Relaxed structures: Fm-3m TaN(100) on Fm-3m LiF(100)

4 cells of TaN(100) on 5 of LiF(100), with [01-1] along [01-3]; the film is strained by +1.1% and +1.1% in the plane and −0.2% along its normal. The learned potential PET-MAD placed the film on the substrate, for up to three pairs of terminations. DFT then relaxed up to 6 Å on each side of the interface, with the rest of the substrate held and the rest of the film rigid, and the same atoms of each slab alone.

The interface (45 F, 45 Li, 24 N and 24 Ta atoms), relaxed in r2SCAN+rVV10:
138
Lattice="2.8046 5.6093 0 -5.6093 2.8046 0 0 0 43.2" pbc="T T F"
F -1.398 1.402 6.695
F -4.202 4.207 6.695
F -1.398 4.207 6.695
F 1.407 4.207 6.695
F -1.398 7.011 6.695
Li -2.803 2.803 6.777
Li 0.001 2.803 6.777
Li -2.803 5.607 6.777
Li 0.001 5.607 6.777
Li -2.803 8.412 6.777
Li -1.398 1.404 8.71
F -5.607 2.804 8.721
F -2.802 2.804 8.721
F 0.003 2.804 8.721
Li -4.203 4.209 8.71
Li -1.398 4.209 8.71
Li 1.407 4.209 8.71
F -2.802 5.609 8.721
F 0.003 5.609 8.721
Li -1.398 7.013 8.71
Li 0 0 10.71
F -1.402 1.402 10.71
Li -2.805 2.805 10.71
Li 0 2.805 10.71
F -4.207 4.207 10.71
F -1.402 4.207 10.71
F 1.402 4.207 10.71
Li -2.805 5.609 10.71
Li 0 5.609 10.71
F -1.402 7.012 10.71
F 0 0 12.694
Li -1.402 1.402 12.694
F -2.805 2.805 12.694
F 0 2.805 12.694
Li -4.207 4.207 12.694
Li -1.402 4.207 12.694
Li 1.402 4.207 12.694
F -2.805 5.609 12.694
F 0 5.609 12.694
Li -1.402 7.012 12.694
Li 0 0 14.677
F -1.402 1.402 14.677
Li -2.805 2.805 14.677
Li 0 2.805 14.677
F -4.207 4.207 14.677
F -1.402 4.207 14.677
F 1.402 4.207 14.677
Li -2.805 5.609 14.677
Li 0 5.609 14.677
F -1.402 7.012 14.677
F 0 0 16.66
Li -1.402 1.402 16.66
F -2.805 2.805 16.66
F 0 2.805 16.66
Li -4.207 4.207 16.66
Li -1.402 4.207 16.66
Li 1.402 4.207 16.66
F -2.805 5.609 16.66
F 0 5.609 16.66
Li -1.402 7.012 16.66
Li -0.011 2.802 18.648
F 1.407 4.2 18.631
F -1.401 1.403 18.653
Li -5.606 2.804 18.651
Li -2.804 2.812 18.661
F -4.216 4.205 18.655
F -1.398 4.215 18.654
Li -2.801 5.591 18.653
Li 0.004 5.613 18.65
F -1.402 7.003 18.66
Li 1.395 4.174 20.545
F -2.8 2.83 20.616
F 0.016 2.832 20.649
F 2.769 5.571 20.647
Li -1.403 6.982 20.636
Li -1.379 1.422 20.663
Li -4.247 4.227 20.671
Li -1.37 4.216 20.684
F -2.831 5.606 20.671
F 0.043 5.577 20.656
Li -2.86 2.818 22.498
F -1.371 7.002 22.525
F -1.427 1.435 22.591
F -4.279 4.149 22.624
Li -2.77 8.334 22.603
F -1.351 4.273 22.692
Li -2.786 5.529 22.72
Li 0.037 5.708 22.672
Li -0.07 2.793 22.931
F 1.541 4.096 23.161
N -0.332 2.994 25.148
N -3.146 4.51 25.226
N 0.972 5.917 25.323
N -1.779 7.245 25.402
Ta 1.652 3.88 25.529
Ta 0.485 0.994 25.61
Ta -2.377 2.371 25.624
Ta -1.116 5.042 25.594
Ta -0.492 3.119 27.499
Ta -3.192 4.366 27.525
Ta 1.053 5.763 27.569
Ta -1.971 7.363 27.581
N 0.248 1.081 27.716
N -2.573 2.233 27.708
N 1.661 3.615 27.687
N -1.136 5.285 27.68
N -0.331 3.08 29.689
N -3.158 4.538 29.705
N 1.049 5.946 29.738
N -1.737 7.278 29.751
Ta 0.377 0.986 29.94
Ta -2.45 2.45 29.927
Ta 1.735 3.836 29.91
Ta -1.034 5.153 29.925
Ta -0.69 2.956 31.916
Ta -3.494 4.358 31.916
Ta 0.713 5.761 31.916
Ta -2.092 7.163 31.916
N 0.008 0.844 32.102
N -2.797 2.247 32.102
N 1.41 3.649 32.102
N -1.394 5.051 32.102
N -0.642 3.034 34.112
N -3.446 4.436 34.112
N 0.761 5.838 34.112
N -2.044 7.241 34.112
Ta 0.057 0.929 34.351
Ta -2.748 2.331 34.351
Ta 1.459 3.734 34.351
Ta -1.345 5.136 34.351
Ta -0.722 2.948 36.269
Ta -3.527 4.351 36.269
Ta 0.68 5.753 36.269
Ta -2.125 7.155 36.269
N -0.017 0.848 36.621
N -2.822 2.25 36.621
N 1.385 3.653 36.621
N -1.42 5.055 36.621

The strained slab of Fm-3m TaN(100) alone (24 N and 24 Ta atoms), relaxed in r2SCAN+rVV10:
48
Lattice="2.8046 5.6093 0 -5.6093 2.8046 0 0 0 25.6" pbc="T T F"
N 1.376 5.703 7.148
N 0.017 2.863 7.159
N -2.832 4.301 7.157
N -1.387 7.07 7.158
Ta -2.097 2.209 7.5
Ta -4.918 3.553 7.495
Ta -0.703 4.959 7.495
Ta -3.501 6.417 7.5
Ta -0.178 2.937 9.451
Ta -2.728 4.192 9.462
Ta 1.478 5.596 9.46
Ta -1.579 7.144 9.451
N -2.207 2.024 9.58
N -4.897 3.718 9.582
N -0.691 5.12 9.582
N -3.609 6.232 9.579
N 0.05 2.918 11.616
N -2.768 4.395 11.617
N 1.439 5.798 11.614
N -1.353 7.125 11.616
Ta -2.086 2.288 11.801
Ta -4.839 3.621 11.819
Ta -0.631 5.023 11.819
Ta -3.489 6.495 11.801
Ta -0.242 2.708 13.803
Ta -3.047 4.11 13.803
Ta 1.16 5.512 13.803
Ta -1.645 6.915 13.803
N -2.349 1.998 13.988
N -5.154 3.401 13.988
N -0.947 4.803 13.988
N -3.752 6.205 13.988
N -0.194 2.785 15.998
N -2.999 4.188 15.998
N 1.208 5.59 15.998
N -1.597 6.992 15.998
Ta -2.3 2.083 16.237
Ta -5.105 3.485 16.237
Ta -0.898 4.888 16.237
Ta -3.702 6.29 16.237
Ta -0.275 2.7 18.155
Ta -3.079 4.102 18.155
Ta 1.127 5.505 18.155
Ta -1.677 6.907 18.155
N -2.374 2.002 18.508
N -5.179 3.404 18.508
N -0.972 4.806 18.508
N -3.777 6.209 18.508
